Relaxed surfaces of CrMoO4 (I41md)

Miller indices refer to the conventional cell with roughly a = 6.4 Å, c = 6.2 Å. A slab's termination, or an adsorbate's site, needn't be the most stable one. Unless it was free, the lattice is the bulk crystal's, which may come from another functional.

A (100) slab with OH added as an adsorbate (Cr6HMo6O25, net moment 23 μB), relaxed in r2SCAN+U with the first 12 atoms held:
38
Lattice="6.1661 0 0 0 6.4238 0 0 0 23.6228" pbc="T T F"
O 4.574 0.04 5.966
O 1.641 0.004 6.202
Mo 3.204 0.039 7.058
O 6.161 1.998 7.205
O 3.093 4.439 7.155
O 0.057 4.481 7.196
Cr 0.008 0.003 7.34
O 3.023 1.936 7.278
Cr 1.516 3.239 7.414
Mo 4.664 3.223 7.466
O 4.508 6.402 8.531
O 1.397 6.417 8.699
O 1.597 3.219 9.295
O 4.602 3.237 9.309
O 6.057 1.335 10.549
O 3.082 1.246 10.563
Mo 0.149 3.214 10.554
Cr 3.072 3.205 10.554
O 6.067 5.092 10.578
O 3.083 5.17 10.572
Mo 1.622 6.419 10.568
Cr 4.584 6.421 10.555
O 1.567 3.206 11.821
O 4.61 3.214 11.804
O 1.372 0.005 12.431
O 4.501 0.014 12.596
Mo 4.644 3.214 13.58
Cr 6.139 0.008 13.799
O 3.132 1.98 13.91
O 6.098 1.983 13.885
O 6.092 4.448 13.913
O 3.118 4.47 13.871
Cr 1.507 3.216 13.958
Mo 3.211 6.422 14.083
O 1.637 0.002 14.902
O 4.566 6.423 15.178
O 1.648 3.217 15.786
H 0.981 3.734 16.25

A (100) slab with O2H added as an adsorbate (Cr6HMo6O26, net moment 25 μB), relaxed in r2SCAN+U with the first 12 atoms held:
39
Lattice="6.1661 0 0 0 6.4238 0 0 0 23.6228" pbc="T T F"
O 4.574 0.04 5.966
O 1.641 0.004 6.202
Mo 3.204 0.039 7.058
O 6.161 1.998 7.205
O 3.093 4.439 7.155
O 0.057 4.481 7.196
Cr 0.008 0.003 7.34
O 3.023 1.936 7.278
Cr 1.516 3.239 7.414
Mo 4.664 3.223 7.466
O 4.508 6.402 8.531
O 1.397 6.417 8.699
O 1.564 3.204 9.307
O 4.598 3.224 9.315
Cr 4.587 6.4 10.543
O 3.086 1.225 10.556
O 6.062 1.31 10.561
Mo 0.096 3.197 10.577
Cr 3.071 3.178 10.568
O 6.082 5.092 10.57
O 3.083 5.151 10.562
Mo 1.623 6.399 10.559
O 1.557 3.197 11.836
O 4.593 3.209 11.809
O 1.428 0.008 12.441
O 4.509 6.41 12.578
Mo 4.66 3.217 13.653
Cr 0.013 0.006 13.762
Cr 1.511 3.237 13.809
O 3.021 1.918 13.865
O 6.147 1.986 13.921
O 3.104 4.449 13.945
O 0.019 4.489 13.875
Mo 3.222 0.039 14.03
O 1.63 6.348 14.956
O 4.58 0.022 15.13
H 1.491 5.167 15.847
O 1.506 3.234 15.893
O 1.454 4.376 16.538

A (100) slab with O2H added as an adsorbate (Cr6HMo6O26, net moment 23 μB), relaxed in r2SCAN+U with the first 12 atoms held:
39
Lattice="6.1661 0 0 0 6.4238 0 0 0 23.6228" pbc="T T F"
O 4.574 0.04 5.966
O 1.641 0.004 6.202
Mo 3.204 0.039 7.058
O 6.161 1.998 7.205
O 3.093 4.439 7.155
O 0.057 4.481 7.196
Cr 0.008 0.003 7.34
O 3.023 1.936 7.278
Cr 1.516 3.239 7.414
Mo 4.664 3.223 7.466
O 4.508 6.402 8.531
O 1.397 6.417 8.699
O 1.569 3.204 9.308
O 4.598 3.223 9.314
Cr 4.589 6.399 10.54
O 3.087 1.226 10.557
O 6.06 1.313 10.563
Mo 0.105 3.198 10.582
Cr 3.072 3.178 10.57
O 6.083 5.091 10.564
O 3.083 5.151 10.558
Mo 1.626 6.399 10.554
O 4.596 3.223 11.808
O 1.555 3.199 11.85
O 1.426 0.001 12.433
O 4.507 6.397 12.57
Mo 4.657 3.218 13.648
Cr 0.013 0.004 13.753
O 3.025 1.918 13.835
O 6.133 1.98 13.893
Cr 1.508 3.234 13.865
O 3.093 4.444 13.946
O 0.029 4.484 13.871
Mo 3.217 0.04 14.018
O 1.629 6.372 14.932
O 4.575 0.027 15.118
O 1.5 3.18 15.775
H 1.487 5.108 15.831
O 1.463 4.311 16.479

A (100) slab with O added as an adsorbate (Cr6Mo6O25, net moment 22 μB), relaxed in r2SCAN+U with the first 12 atoms held:
37
Lattice="6.1661 0 0 0 6.4238 0 0 0 23.6228" pbc="T T F"
O 4.574 0.04 5.966
O 1.641 0.004 6.202
Mo 3.204 0.039 7.058
O 6.161 1.998 7.205
O 3.093 4.439 7.155
O 0.057 4.481 7.196
Cr 0.008 0.003 7.34
O 3.023 1.936 7.278
Cr 1.516 3.239 7.414
Mo 4.664 3.223 7.466
O 4.508 6.402 8.531
O 1.397 6.417 8.699
O 1.532 3.208 9.316
O 4.587 3.231 9.325
Mo 1.63 6.409 10.529
Cr 4.6 6.408 10.547
O 3.091 1.233 10.556
O 6.092 1.297 10.562
Cr 3.085 3.194 10.596
Mo 6.165 3.2 10.615
O 6.109 5.114 10.579
O 3.087 5.163 10.566
O 1.545 3.195 11.809
O 4.61 3.208 11.87
O 1.461 0.008 12.453
O 4.532 6.412 12.55
Cr 1.571 3.214 13.636
Cr 0.007 6.405 13.718
O 3.11 1.981 13.793
O 6.157 1.954 13.849
O 3.07 4.455 13.809
O 6.131 4.454 13.821
Mo 4.741 3.166 14.012
Mo 3.177 6.396 13.979
O 1.632 0.012 14.879
O 4.549 0.001 15.063
O 4.524 3.222 15.68

A (100) slab with O2H added as an adsorbate (Cr6HMo6O26, net moment 23 μB), relaxed in r2SCAN+U with the first 12 atoms held:
39
Lattice="6.1661 0 0 0 6.4238 0 0 0 23.6228" pbc="T T F"
O 4.574 0.04 5.966
O 1.641 0.004 6.202
Mo 3.204 0.039 7.058
O 6.161 1.998 7.205
O 3.093 4.439 7.155
O 0.057 4.481 7.196
Cr 0.008 0.003 7.34
O 3.023 1.936 7.278
Cr 1.516 3.239 7.414
Mo 4.664 3.223 7.466
O 4.508 6.402 8.531
O 1.397 6.417 8.699
O 1.561 3.203 9.314
O 4.601 3.227 9.325
Mo 1.642 6.409 10.541
Cr 4.6 6.404 10.548
O 3.103 1.232 10.554
O 6.068 1.314 10.562
Mo 0.067 3.205 10.589
Cr 3.103 3.19 10.59
O 6.09 5.092 10.566
O 3.095 5.155 10.555
O 1.575 3.179 11.789
O 4.621 3.216 11.929
O 1.429 0 12.411
O 4.511 6.383 12.547
Cr 1.52 3.195 13.638
O 3.032 1.914 13.734
O 0.048 4.444 13.689
Cr -0.001 6.388 13.713
O 0.012 1.946 13.858
Mo 4.673 3.174 13.865
O 3.033 4.435 13.851
Mo 3.175 6.398 13.985
O 1.621 6.41 14.872
O 4.548 0.017 15.084
O 5.033 3.739 15.709
O 4.26 2.562 16.002
H 4.923 1.871 16.195
